Relaxed structures from a DFT study of Au on Ga's site in GaN (P63mc)

They can include metastable forms and reference structures, such as a clean host or a free molecule. Learned potentials proposed many of the starting structures, and made any amorphous part.

A periodic cell (AuGa77N78, charge +1, net moment 3 μB), relaxed in HSE06:
156
Lattice="11.1438 -2.7574 5.1846 -1.592 -8.2721 10.3692 6.3679 -5.5148 -10.3692" pbc="T T T"
N 7.961 -6.438 -8.413
Ga 6.367 -7.355 -7.77
N 9.546 -7.355 -5.824
N 12.716 -7.356 -5.827
N 6.367 -7.349 -5.822
N 4.769 -4.6 -5.805
Ga 6.376 -9.189 -5.197
Ga 4.774 -6.442 -5.175
Ga 7.959 -6.44 -5.175
Ga 11.128 -6.433 -5.183
N 6.378 -9.186 -3.242
N 9.554 -9.19 -3.231
N 12.735 -9.191 -3.232
N 15.917 -9.195 -3.229
N 4.776 -6.438 -3.226
N 7.961 -6.434 -3.227
N 11.141 -6.434 -3.232
N 3.183 -3.679 -3.226
N 6.367 -3.678 -3.23
Ga 4.777 -10.091 -2.654
Ga 7.965 -10.108 -2.599
Ga 11.144 -10.111 -2.594
Ga 14.319 -10.117 -2.591
Ga 9.551 -7.353 -2.591
Ga 12.723 -7.356 -2.588
Ga 15.874 -7.379 -2.559
Ga 6.371 -7.349 -2.594
Ga 4.777 -4.597 -2.592
Ga 7.96 -4.595 -2.594
N 6.511 -12.948 -0.697
N 4.777 -9.95 -0.697
N 7.966 -10.108 -0.639
N 11.147 -10.109 -0.64
N 14.327 -10.108 -0.64
N 9.554 -7.351 -0.638
N 12.735 -7.352 -0.638
N 3.177 -7.336 -0.64
N 6.376 -7.339 -0.64
N 4.782 -4.599 -0.639
N 7.961 -4.592 -0.642
N 11.146 -4.599 -0.643
N 3.196 -1.852 -0.64
Au 4.774 -11.952 0.007
Ga 8.015 -11.929 0.015
Ga 11.158 -11.945 0
Ga 14.325 -11.946 -0.012
Ga 6.413 -9.156 0.015
Ga 9.564 -9.185 0.001
Ga 12.736 -9.189 0
Ga 4.778 -6.43 0.001
Ga 7.97 -6.424 0
Ga 11.145 -6.434 0
Ga 14.321 -6.433 0.01
Ga 3.191 -3.69 0
Ga 6.37 -3.677 -0.002
Ga 9.554 -3.682 -0.014
Ga 1.603 -0.975 0.014
N 14.319 -11.943 1.943
N 9.552 -3.687 1.942
N 9.549 -14.705 1.953
N 7.964 -11.948 1.958
N 11.145 -11.946 1.954
N 3.181 -9.188 1.956
N 6.371 -9.19 1.958
N 9.55 -9.192 1.954
N 12.733 -9.19 1.953
N 1.589 -6.432 1.954
N 4.777 -6.436 1.953
N 7.961 -6.435 1.953
N 11.143 -6.436 1.954
N 3.185 -3.68 1.952
N 6.368 -3.677 1.953
N 4.775 -11.949 2.123
Ga 6.412 -12.893 2.626
Ga 9.562 -12.87 2.596
Ga 12.734 -12.866 2.586
Ga 4.776 -10.06 2.626
Ga 7.964 -10.108 2.603
Ga 11.144 -10.108 2.592
Ga 14.323 -10.105 2.59
Ga 9.552 -7.354 2.592
Ga 12.734 -7.353 2.593
Ga 3.182 -7.342 2.594
Ga 6.371 -7.344 2.596
Ga 1.592 -4.594 2.588
Ga 4.777 -4.597 2.591
Ga 7.957 -4.599 2.587
Ga 11.143 -4.6 2.585
Ga 3.19 -1.847 2.595
Ga 6.363 -1.84 2.586
N 14.183 -15.705 4.486
N 9.55 -12.867 4.548
N 12.732 -12.865 4.545
N 1.595 -10.113 4.548
N 11.142 -10.108 4.547
N 3.186 -7.354 4.544
N 6.365 -7.357 4.547
N 9.55 -7.355 4.546
N 12.734 -7.349 4.546
N 1.595 -4.593 4.54
N 4.775 -4.598 4.544
N 7.947 -4.61 4.543
N 11.143 -4.597 4.545
N 6.374 -12.871 4.565
N 4.775 -10.104 4.565
N 7.959 -10.11 4.552
Ga 12.68 -14.687 5.199
Ga 4.775 -11.95 5.189
Ga 7.965 -11.945 5.196
Ga 11.134 -11.941 5.186
Ga 14.285 -11.912 5.199
Ga 3.178 -9.187 5.193
Ga 6.372 -9.19 5.196
Ga 9.551 -9.191 5.187
Ga 12.726 -9.181 5.186
Ga 1.598 -6.429 5.171
Ga 4.776 -6.434 5.184
Ga 7.955 -6.447 5.186
Ga 11.141 -6.443 5.185
Ga 3.185 -3.678 5.184
Ga 6.361 -3.68 5.184
Ga 9.539 -3.731 5.198
N 12.73 -14.706 7.141
N 7.961 -11.947 7.144
N 11.146 -11.949 7.139
N 3.182 -9.19 7.143
N 6.368 -9.192 7.144
N 9.552 -9.191 7.141
N 1.602 -6.429 7.127
N 4.778 -6.433 7.136
N 7.96 -6.436 7.138
N 11.143 -6.431 7.138
Ga 0.018 -7.362 7.714
Ga 9.552 -12.869 7.775
Ga 12.733 -12.866 7.785
Ga 1.595 -10.115 7.775
Ga 4.775 -10.112 7.776
Ga 7.961 -10.109 7.778
Ga 11.143 -10.11 7.776
Ga 3.191 -7.352 7.773
Ga 6.367 -7.353 7.773
Ga 9.552 -7.353 7.775
N 4.776 -10.112 9.728
N 7.961 -10.11 9.735
N 11.147 -10.111 9.733
N 3.203 -7.355 9.729
N 6.371 -7.352 9.725
N 9.555 -7.35 9.733
Ga 11.144 -11.955 10.358
Ga 3.189 -9.194 10.368
Ga 6.363 -9.189 10.355
Ga 9.553 -9.191 10.353
N 11.144 -11.96 12.312
N 6.357 -9.186 12.311
N 9.552 -9.191 12.329
Ga 7.943 -10.12 12.899

A periodic cell (AuGa77N78, charge -2), relaxed in HSE06:
156
Lattice="11.1438 -2.7574 5.1846 -1.592 -8.2721 10.3692 6.3679 -5.5148 -10.3692" pbc="T T T"
N 7.967 -6.442 -8.408
Ga 6.366 -7.336 -7.781
N 9.539 -7.36 -5.821
N 6.362 -7.347 -5.824
N 12.69 -7.348 -5.819
N 4.738 -4.619 -5.767
Ga 6.375 -9.185 -5.195
Ga 4.768 -6.445 -5.163
Ga 7.956 -6.443 -5.167
Ga 11.126 -6.435 -5.185
N 6.388 -9.186 -3.26
N 9.557 -9.19 -3.229
N 12.734 -9.192 -3.231
N 15.91 -9.197 -3.227
N 4.775 -6.45 -3.21
N 7.958 -6.441 -3.215
N 11.135 -6.435 -3.227
N 3.178 -3.676 -3.212
N 6.364 -3.679 -3.244
Ga 4.779 -10.101 -2.603
Ga 7.957 -10.113 -2.593
Ga 11.146 -10.111 -2.592
Ga 14.328 -10.111 -2.597
Ga 6.368 -7.369 -2.569
Ga 9.549 -7.355 -2.583
Ga 12.733 -7.351 -2.593
Ga 15.905 -7.362 -2.561
Ga 4.779 -4.601 -2.595
Ga 7.954 -4.594 -2.603
N 4.78 -9.835 -0.755
N 7.972 -10.107 -0.64
N 11.151 -10.105 -0.636
N 14.324 -10.113 -0.642
N 9.559 -7.35 -0.63
N 12.731 -7.352 -0.634
N 3.155 -7.318 -0.626
N 6.401 -7.321 -0.623
N 4.787 -4.607 -0.637
N 7.968 -4.583 -0.647
N 11.149 -4.599 -0.649
N 3.202 -1.879 -0.625
Ga 7.955 -11.958 -0.002
Ga 11.163 -11.947 0.005
Ga 14.33 -11.949 -0.009
Ga 3.196 -9.196 -0.004
Ga 6.363 -9.196 0
Ga 9.55 -9.194 0.002
Ga 12.739 -9.189 0.004
Ga 4.78 -6.45 -0.007
Ga 7.97 -6.416 0.005
Ga 11.145 -6.432 0.005
Ga 14.32 -6.433 0.021
Ga 3.195 -3.693 -0.001
Ga 6.371 -3.676 -0.001
Ga 1.596 -0.909 -0.003
Au 4.777 -11.927 0.16
N 14.314 -11.944 1.925
N 9.557 -3.691 1.923
N 9.552 -14.707 1.954
N 7.969 -11.953 1.964
N 11.149 -11.944 1.96
N 3.183 -9.181 1.96
N 6.37 -9.183 1.965
N 9.549 -9.193 1.959
N 12.736 -9.19 1.958
N 1.586 -6.428 1.957
N 4.778 -6.434 1.955
N 7.965 -6.428 1.96
N 11.143 -6.438 1.957
N 3.191 -3.684 1.956
N 6.374 -3.675 1.956
N 4.774 -11.953 2.35
Ga 6.38 -12.876 2.623
Ga 9.555 -12.868 2.591
Ga 12.744 -12.872 2.59
Ga 4.775 -10.099 2.622
Ga 7.949 -10.118 2.592
Ga 11.143 -10.11 2.594
Ga 14.325 -10.125 2.612
Ga 3.184 -7.352 2.588
Ga 6.372 -7.353 2.592
Ga 9.55 -7.353 2.594
Ga 12.734 -7.353 2.602
Ga 1.593 -4.589 2.586
Ga 4.784 -4.597 2.593
Ga 7.972 -4.586 2.604
Ga 11.143 -4.588 2.589
Ga 3.185 -1.841 2.59
Ga 6.376 -1.831 2.601
N 14.1 -15.754 4.433
N 12.731 -12.864 4.543
N 1.596 -10.113 4.546
N 11.136 -10.11 4.549
N 9.551 -7.359 4.549
N 3.182 -7.347 4.542
N 1.596 -4.59 4.533
N 4.776 -4.599 4.548
N 11.141 -4.599 4.541
N 6.4 -12.888 4.601
N 9.554 -12.866 4.551
N 4.769 -10.075 4.601
N 7.955 -10.112 4.554
N 6.363 -7.36 4.55
N 12.727 -7.347 4.554
N 7.943 -4.634 4.552
Ga 4.771 -11.952 5.135
Ga 12.742 -14.715 5.179
Ga 7.967 -11.95 5.198
Ga 11.152 -11.954 5.18
Ga 3.176 -9.181 5.204
Ga 6.364 -9.19 5.199
Ga 9.547 -9.194 5.182
Ga 12.724 -9.181 5.188
Ga 1.595 -6.426 5.174
Ga 4.774 -6.435 5.184
Ga 7.952 -6.444 5.184
Ga 11.139 -6.421 5.182
Ga 3.187 -3.679 5.185
Ga 6.376 -3.671 5.176
Ga 9.548 -3.662 5.178
N 12.724 -14.711 7.145
N 11.148 -11.951 7.137
N 9.553 -9.191 7.136
N 1.606 -6.421 7.109
N 4.775 -6.434 7.137
N 7.958 -6.44 7.139
N 11.143 -6.427 7.137
N 7.967 -11.944 7.151
N 3.171 -9.184 7.156
N 6.37 -9.191 7.151
Ga 9.557 -12.87 7.774
Ga 12.749 -12.875 7.773
Ga 1.579 -10.104 7.799
Ga 4.767 -10.117 7.768
Ga 7.962 -10.107 7.781
Ga 11.145 -10.113 7.773
Ga 0.009 -7.357 7.77
Ga 6.364 -7.352 7.776
Ga 9.555 -7.35 7.772
Ga 3.174 -7.344 7.795
N 0.233 -7.486 9.62
N 4.776 -10.114 9.723
N 7.965 -10.105 9.726
N 11.147 -10.111 9.721
N 6.379 -7.351 9.72
N 3.233 -7.346 9.741
N 9.559 -7.35 9.721
Ga 11.147 -11.953 10.36
Ga 7.966 -11.947 10.357
Ga 3.179 -9.187 10.362
Ga 6.363 -9.189 10.356
Ga 9.556 -9.188 10.369
N 11.14 -11.965 12.295
N 6.354 -9.18 12.292
N 9.554 -9.19 12.304
Ga 7.953 -10.112 12.952

A periodic cell (AuGa77N78, net moment 2 μB), relaxed in HSE06:
156
Lattice="11.1438 -2.7574 5.1846 -1.592 -8.2721 10.3692 6.3679 -5.5148 -10.3692" pbc="T T T"
N 7.966 -6.455 -8.408
Ga 6.368 -7.356 -7.772
N 6.366 -7.352 -5.821
N 9.55 -7.359 -5.82
N 12.726 -7.35 -5.824
N 4.769 -4.601 -5.816
Ga 6.372 -9.189 -5.188
Ga 4.773 -6.438 -5.18
Ga 7.959 -6.44 -5.18
Ga 11.136 -6.435 -5.185
N 6.375 -9.186 -3.239
N 9.549 -9.195 -3.228
N 12.735 -9.191 -3.233
N 15.92 -9.195 -3.231
N 4.774 -6.439 -3.229
N 7.961 -6.434 -3.229
N 11.14 -6.436 -3.232
N 3.184 -3.686 -3.232
N 6.367 -3.679 -3.236
Ga 4.764 -10.073 -2.613
Ga 7.955 -10.116 -2.593
Ga 11.143 -10.112 -2.594
Ga 14.324 -10.112 -2.596
Ga 6.369 -7.351 -2.59
Ga 9.549 -7.356 -2.592
Ga 12.73 -7.353 -2.594
Ga 15.896 -7.366 -2.585
Ga 4.778 -4.6 -2.594
Ga 7.959 -4.595 -2.596
N 4.72 -9.858 -0.693
N 7.947 -10.122 -0.636
N 11.142 -10.11 -0.64
N 14.325 -10.106 -0.644
N 9.551 -7.357 -0.638
N 12.734 -7.353 -0.641
N 3.151 -7.297 -0.639
N 6.384 -7.325 -0.639
N 4.791 -4.606 -0.641
N 7.968 -4.588 -0.642
N 11.144 -4.601 -0.645
N 3.219 -1.892 -0.639
Au 4.892 -11.878 -0.075
Ga 7.993 -11.968 0.003
Ga 11.159 -11.948 0
Ga 14.326 -11.943 -0.011
Ga 6.372 -9.158 0.003
Ga 9.545 -9.197 -0.003
Ga 12.732 -9.19 -0.003
Ga 4.775 -6.436 -0.004
Ga 7.969 -6.421 0
Ga 11.142 -6.438 -0.002
Ga 14.324 -6.436 0.003
Ga 3.198 -3.707 0.001
Ga 6.374 -3.678 -0.002
Ga 1.623 -1 0.011
N 14.309 -11.935 1.934
N 12.726 -9.188 1.949
N 9.556 -3.682 1.944
N 9.552 -14.71 1.953
N 7.963 -11.955 1.955
N 11.142 -11.947 1.954
N 3.171 -9.177 1.96
N 6.366 -9.186 1.956
N 9.543 -9.195 1.951
N 1.582 -6.43 1.957
N 4.775 -6.436 1.954
N 7.961 -6.432 1.954
N 11.139 -6.439 1.951
N 3.187 -3.688 1.956
N 6.372 -3.677 1.954
N 4.78 -11.947 2.105
Ga 6.393 -12.894 2.603
Ga 9.556 -12.872 2.592
Ga 12.734 -12.862 2.589
Ga 4.767 -10.076 2.604
Ga 7.953 -10.115 2.59
Ga 11.138 -10.109 2.59
Ga 14.317 -10.102 2.595
Ga 9.549 -7.357 2.59
Ga 12.732 -7.353 2.592
Ga 3.178 -7.341 2.596
Ga 6.369 -7.348 2.593
Ga 1.59 -4.594 2.593
Ga 4.781 -4.599 2.593
Ga 7.964 -4.595 2.592
Ga 11.145 -4.602 2.588
Ga 3.193 -1.852 2.596
Ga 6.37 -1.837 2.59
N 14.205 -15.694 4.496
N 9.545 -12.869 4.546
N 12.721 -12.854 4.545
N 1.594 -10.114 4.545
N 7.952 -10.113 4.545
N 11.131 -10.106 4.545
N 3.184 -7.351 4.548
N 6.365 -7.355 4.546
N 9.545 -7.358 4.545
N 12.727 -7.342 4.545
N 1.593 -4.595 4.545
N 4.778 -4.596 4.547
N 7.957 -4.604 4.546
N 11.145 -4.609 4.544
N 6.372 -12.875 4.557
N 4.771 -10.103 4.558
Ga 12.714 -14.682 5.192
Ga 4.774 -11.95 5.177
Ga 7.957 -11.949 5.188
Ga 11.129 -11.942 5.184
Ga 14.275 -11.883 5.195
Ga 3.178 -9.188 5.19
Ga 6.366 -9.191 5.188
Ga 9.541 -9.193 5.184
Ga 12.712 -9.169 5.187
Ga 1.594 -6.432 5.181
Ga 4.776 -6.434 5.184
Ga 7.956 -6.44 5.184
Ga 11.135 -6.441 5.184
Ga 3.185 -3.681 5.187
Ga 6.37 -3.675 5.182
Ga 9.56 -3.703 5.192
N 12.73 -14.703 7.139
N 7.959 -11.947 7.14
N 11.139 -11.948 7.139
N 3.182 -9.194 7.142
N 6.368 -9.193 7.141
N 9.548 -9.191 7.139
N 1.601 -6.435 7.131
N 4.778 -6.434 7.136
N 7.96 -6.435 7.137
N 11.14 -6.435 7.14
Ga 9.549 -12.87 7.773
Ga 12.733 -12.865 7.78
Ga 1.595 -10.123 7.78
Ga 4.775 -10.114 7.774
Ga 7.96 -10.11 7.78
Ga 11.139 -10.11 7.779
Ga 0.025 -7.384 7.756
Ga 3.189 -7.355 7.779
Ga 6.367 -7.354 7.773
Ga 9.551 -7.354 7.777
N 4.786 -10.115 9.728
N 7.967 -10.107 9.735
N 11.145 -10.113 9.734
N 0.186 -7.528 9.679
N 3.22 -7.361 9.73
N 6.376 -7.353 9.723
N 9.555 -7.351 9.733
Ga 11.143 -11.959 10.359
Ga 7.966 -11.949 10.361
Ga 3.19 -9.202 10.364
Ga 6.369 -9.188 10.36
Ga 9.558 -9.188 10.372
N 11.146 -11.974 12.305
N 6.364 -9.184 12.313
N 9.564 -9.185 12.34
Ga 7.957 -10.111 12.924

A periodic cell (AuGa77N78, charge -1, net moment 1 μB), relaxed in HSE06:
156
Lattice="11.1438 -2.7574 5.1846 -1.592 -8.2721 10.3692 6.3679 -5.5148 -10.3692" pbc="T T T"
N 7.964 -6.444 -8.415
Ga 6.366 -7.347 -7.782
N 9.535 -7.356 -5.826
N 12.682 -7.352 -5.824
N 6.363 -7.349 -5.827
N 4.764 -4.604 -5.808
Ga 6.376 -9.187 -5.192
Ga 4.773 -6.439 -5.179
Ga 7.953 -6.436 -5.183
Ga 11.119 -6.433 -5.187
N 6.386 -9.183 -3.251
N 9.558 -9.188 -3.233
N 12.736 -9.191 -3.235
N 15.912 -9.201 -3.23
N 4.777 -6.44 -3.226
N 7.962 -6.431 -3.231
N 11.137 -6.431 -3.231
N 3.185 -3.68 -3.229
N 6.367 -3.678 -3.238
Ga 4.781 -10.082 -2.594
Ga 7.963 -10.11 -2.595
Ga 11.147 -10.11 -2.596
Ga 14.325 -10.115 -2.597
Ga 6.373 -7.355 -2.583
Ga 9.55 -7.352 -2.591
Ga 12.729 -7.353 -2.595
Ga 15.895 -7.367 -2.586
Ga 4.779 -4.6 -2.594
Ga 7.96 -4.593 -2.598
N 6.606 -12.998 -0.708
N 4.782 -9.84 -0.709
N 7.975 -10.105 -0.642
N 11.154 -10.106 -0.64
N 14.327 -10.11 -0.643
N 12.736 -7.351 -0.64
N 3.158 -7.309 -0.635
N 6.402 -7.311 -0.636
N 9.561 -7.348 -0.638
N 4.79 -4.604 -0.64
N 7.972 -4.58 -0.645
N 11.149 -4.595 -0.647
N 3.211 -1.882 -0.637
Au 4.772 -11.952 -0.016
Ga 7.996 -11.952 -0.004
Ga 11.171 -11.946 0.001
Ga 14.335 -11.947 -0.006
Ga 6.385 -9.166 -0.004
Ga 9.558 -9.189 -0.003
Ga 12.74 -9.188 0
Ga 4.782 -6.443 -0.009
Ga 7.976 -6.413 0.001
Ga 11.148 -6.43 0
Ga 14.326 -6.433 0.004
Ga 3.197 -3.696 -0.003
Ga 6.374 -3.676 -0.002
Ga 1.611 -0.94 -0.005
N 9.549 -14.706 1.949
N 14.319 -11.941 1.936
N 9.555 -3.688 1.936
N 7.971 -11.948 1.957
N 11.15 -11.944 1.956
N 3.179 -9.183 1.955
N 6.374 -9.186 1.956
N 9.553 -9.191 1.953
N 12.735 -9.187 1.952
N 1.586 -6.43 1.956
N 4.779 -6.436 1.951
N 7.965 -6.432 1.954
N 11.145 -6.435 1.953
N 3.189 -3.684 1.953
N 6.372 -3.676 1.953
N 4.772 -11.953 2.131
Ga 6.389 -12.88 2.595
Ga 9.559 -12.868 2.589
Ga 12.742 -12.868 2.591
Ga 4.775 -10.088 2.595
Ga 7.958 -10.112 2.589
Ga 11.145 -10.108 2.591
Ga 14.325 -10.111 2.601
Ga 6.372 -7.351 2.589
Ga 9.553 -7.352 2.591
Ga 12.736 -7.351 2.594
Ga 3.183 -7.349 2.587
Ga 1.593 -4.592 2.587
Ga 4.781 -4.598 2.59
Ga 7.965 -4.594 2.599
Ga 11.145 -4.592 2.59
Ga 3.186 -1.843 2.587
Ga 6.367 -1.834 2.595
N 14.095 -15.755 4.481
N 9.549 -12.865 4.547
N 12.729 -12.862 4.544
N 1.596 -10.111 4.543
N 7.957 -10.11 4.547
N 11.137 -10.108 4.546
N 3.184 -7.352 4.541
N 6.36 -7.366 4.545
N 9.551 -7.359 4.546
N 12.729 -7.344 4.547
N 1.596 -4.593 4.537
N 4.772 -4.6 4.544
N 7.934 -4.64 4.548
N 11.142 -4.6 4.542
N 6.376 -12.873 4.559
N 4.771 -10.103 4.559
Ga 12.702 -14.708 5.182
Ga 4.773 -11.951 5.17
Ga 7.961 -11.947 5.186
Ga 11.143 -11.948 5.18
Ga 14.32 -11.924 5.179
Ga 3.18 -9.187 5.188
Ga 6.364 -9.197 5.187
Ga 9.548 -9.193 5.183
Ga 12.722 -9.176 5.185
Ga 7.95 -6.453 5.184
Ga 1.597 -6.429 5.177
Ga 4.775 -6.436 5.181
Ga 11.139 -6.428 5.181
Ga 3.185 -3.677 5.182
Ga 6.368 -3.676 5.175
Ga 9.533 -3.699 5.181
N 12.723 -14.706 7.141
N 7.962 -11.944 7.139
N 11.144 -11.947 7.137
N 3.181 -9.189 7.141
N 6.369 -9.194 7.141
N 9.552 -9.191 7.137
N 1.609 -6.425 7.118
N 4.781 -6.433 7.133
N 7.961 -6.441 7.139
N 11.143 -6.432 7.137
Ga 9.553 -12.867 7.772
Ga 12.74 -12.869 7.772
Ga 1.591 -10.112 7.785
Ga 4.773 -10.113 7.773
Ga 7.962 -10.108 7.78
Ga 11.143 -10.11 7.778
Ga 0.027 -7.364 7.775
Ga 6.368 -7.355 7.774
Ga 9.555 -7.354 7.777
Ga 3.188 -7.349 7.784
N 4.783 -10.113 9.725
N 7.969 -10.104 9.731
N 11.146 -10.109 9.731
N 3.243 -7.351 9.731
N 6.386 -7.352 9.722
N 9.561 -7.352 9.73
Ga 11.147 -11.952 10.363
Ga 7.968 -11.944 10.363
Ga 3.186 -9.19 10.36
Ga 6.368 -9.188 10.361
Ga 9.557 -9.188 10.384
N 11.146 -11.963 12.305
N 6.356 -9.183 12.305
N 9.555 -9.19 12.341
Ga 7.94 -10.12 12.961

A periodic cell (AuGa77N78, charge -1, net moment 1 μB), relaxed in HSE06:
156
Lattice="11.1438 -2.7574 5.1846 -1.592 -8.2721 10.3692 6.3679 -5.5148 -10.3692" pbc="T T T"
N 7.972 -6.453 -8.41
Ga 6.371 -7.346 -7.779
N 9.548 -7.362 -5.821
N 12.711 -7.35 -5.82
N 6.366 -7.346 -5.825
N 4.743 -4.617 -5.761
Ga 6.383 -9.187 -5.209
Ga 4.769 -6.45 -5.163
Ga 7.962 -6.446 -5.168
Ga 11.131 -6.435 -5.184
N 6.395 -9.181 -3.271
N 9.559 -9.192 -3.232
N 12.733 -9.192 -3.231
N 15.911 -9.204 -3.223
N 4.774 -6.448 -3.214
N 7.962 -6.438 -3.217
N 11.137 -6.434 -3.228
N 3.178 -3.676 -3.212
N 6.367 -3.682 -3.231
Ga 4.781 -10.084 -2.667
Ga 7.962 -10.116 -2.601
Ga 11.145 -10.115 -2.593
Ga 14.323 -10.118 -2.597
Ga 6.371 -7.362 -2.584
Ga 9.551 -7.357 -2.586
Ga 12.725 -7.354 -2.586
Ga 4.776 -4.601 -2.592
Ga 7.96 -4.595 -2.594
Ga 15.879 -7.386 -2.53
N 4.764 -9.86 -0.801
N 6.553 -12.964 -0.71
N 7.969 -10.111 -0.645
N 11.149 -10.108 -0.638
N 14.323 -10.11 -0.645
N 9.556 -7.353 -0.632
N 12.729 -7.351 -0.631
N 3.157 -7.318 -0.635
N 6.389 -7.33 -0.633
N 4.786 -4.605 -0.637
N 7.969 -4.588 -0.638
N 11.146 -4.597 -0.64
N 3.205 -1.872 -0.629
Ga 7.972 -11.966 -0.007
Ga 11.163 -11.949 0.001
Ga 14.325 -11.948 -0.022
Ga 6.373 -9.184 -0.021
Ga 9.551 -9.195 -0.001
Ga 12.736 -9.19 0.003
Ga 4.776 -6.443 -0.007
Ga 7.969 -6.423 0.003
Ga 11.142 -6.432 0.007
Ga 14.315 -6.433 0.025
Ga 3.194 -3.69 -0.001
Ga 6.372 -3.678 0
Ga 1.611 -0.906 -0.003
Au 4.711 -11.762 0.158
N 14.306 -11.938 1.914
N 6.356 -9.207 1.947
N 9.555 -3.675 1.949
N 9.555 -14.709 1.954
N 7.963 -11.959 1.961
N 11.145 -11.946 1.956
N 3.185 -9.194 1.951
N 9.545 -9.194 1.955
N 12.731 -9.187 1.956
N 1.59 -6.436 1.953
N 4.778 -6.441 1.951
N 7.959 -6.434 1.958
N 11.139 -6.432 1.96
N 3.193 -3.689 1.954
N 6.373 -3.677 1.956
N 4.763 -12.023 2.26
Ga 6.393 -12.904 2.633
Ga 9.555 -12.87 2.591
Ga 12.739 -12.867 2.586
Ga 4.764 -10.128 2.62
Ga 7.95 -10.123 2.587
Ga 11.14 -10.11 2.591
Ga 14.32 -10.117 2.6
Ga 3.185 -7.359 2.586
Ga 6.367 -7.366 2.585
Ga 9.55 -7.355 2.593
Ga 12.731 -7.351 2.601
Ga 1.596 -4.597 2.583
Ga 4.784 -4.604 2.591
Ga 7.967 -4.592 2.597
Ga 11.147 -4.586 2.596
Ga 3.191 -1.85 2.589
Ga 6.373 -1.836 2.595
N 14.185 -15.681 4.501
N 9.552 -12.868 4.549
N 12.726 -12.86 4.541
N 1.595 -10.114 4.548
N 7.956 -10.113 4.547
N 11.135 -10.107 4.546
N 3.187 -7.357 4.54
N 6.368 -7.361 4.542
N 9.552 -7.353 4.547
N 1.602 -4.597 4.53
N 4.781 -4.601 4.545
N 7.957 -4.605 4.55
N 6.392 -12.885 4.595
N 4.772 -10.102 4.58
N 12.728 -7.344 4.552
N 11.147 -4.588 4.55
Ga 12.715 -14.694 5.198
Ga 4.772 -11.962 5.169
Ga 7.966 -11.949 5.198
Ga 11.142 -11.946 5.182
Ga 14.32 -11.933 5.17
Ga 3.179 -9.19 5.198
Ga 6.366 -9.195 5.191
Ga 9.545 -9.191 5.181
Ga 12.722 -9.178 5.185
Ga 1.598 -6.433 5.174
Ga 4.777 -6.439 5.181
Ga 7.956 -6.438 5.18
Ga 11.142 -6.421 5.184
Ga 3.19 -3.683 5.183
Ga 6.371 -3.674 5.182
Ga 9.557 -3.671 5.194
N 11.146 -11.952 7.138
N 7.966 -11.946 7.15
N 3.179 -9.19 7.149
N 6.368 -9.196 7.143
N 9.552 -9.193 7.135
N 1.607 -6.426 7.113
N 4.778 -6.436 7.133
N 7.957 -6.442 7.134
N 11.144 -6.433 7.138
N 12.723 -14.714 7.154
Ga 9.555 -12.869 7.779
Ga 12.742 -12.873 7.777
Ga 1.584 -10.106 7.795
Ga 4.771 -10.116 7.775
Ga 7.962 -10.109 7.78
Ga 11.145 -10.114 7.772
Ga 0.017 -7.354 7.788
Ga 6.364 -7.358 7.771
Ga 9.554 -7.354 7.77
Ga 3.181 -7.35 7.786
N 4.782 -10.115 9.729
N 7.965 -10.107 9.729
N 11.149 -10.113 9.722
N 3.232 -7.352 9.735
N 6.377 -7.357 9.718
N 9.559 -7.351 9.722
Ga 11.147 -11.951 10.367
Ga 7.966 -11.945 10.368
Ga 3.185 -9.191 10.364
Ga 6.368 -9.191 10.362
Ga 9.56 -9.193 10.363
N 11.143 -11.958 12.307
N 6.365 -9.186 12.31
N 9.562 -9.188 12.308
Ga 7.969 -10.097 12.953
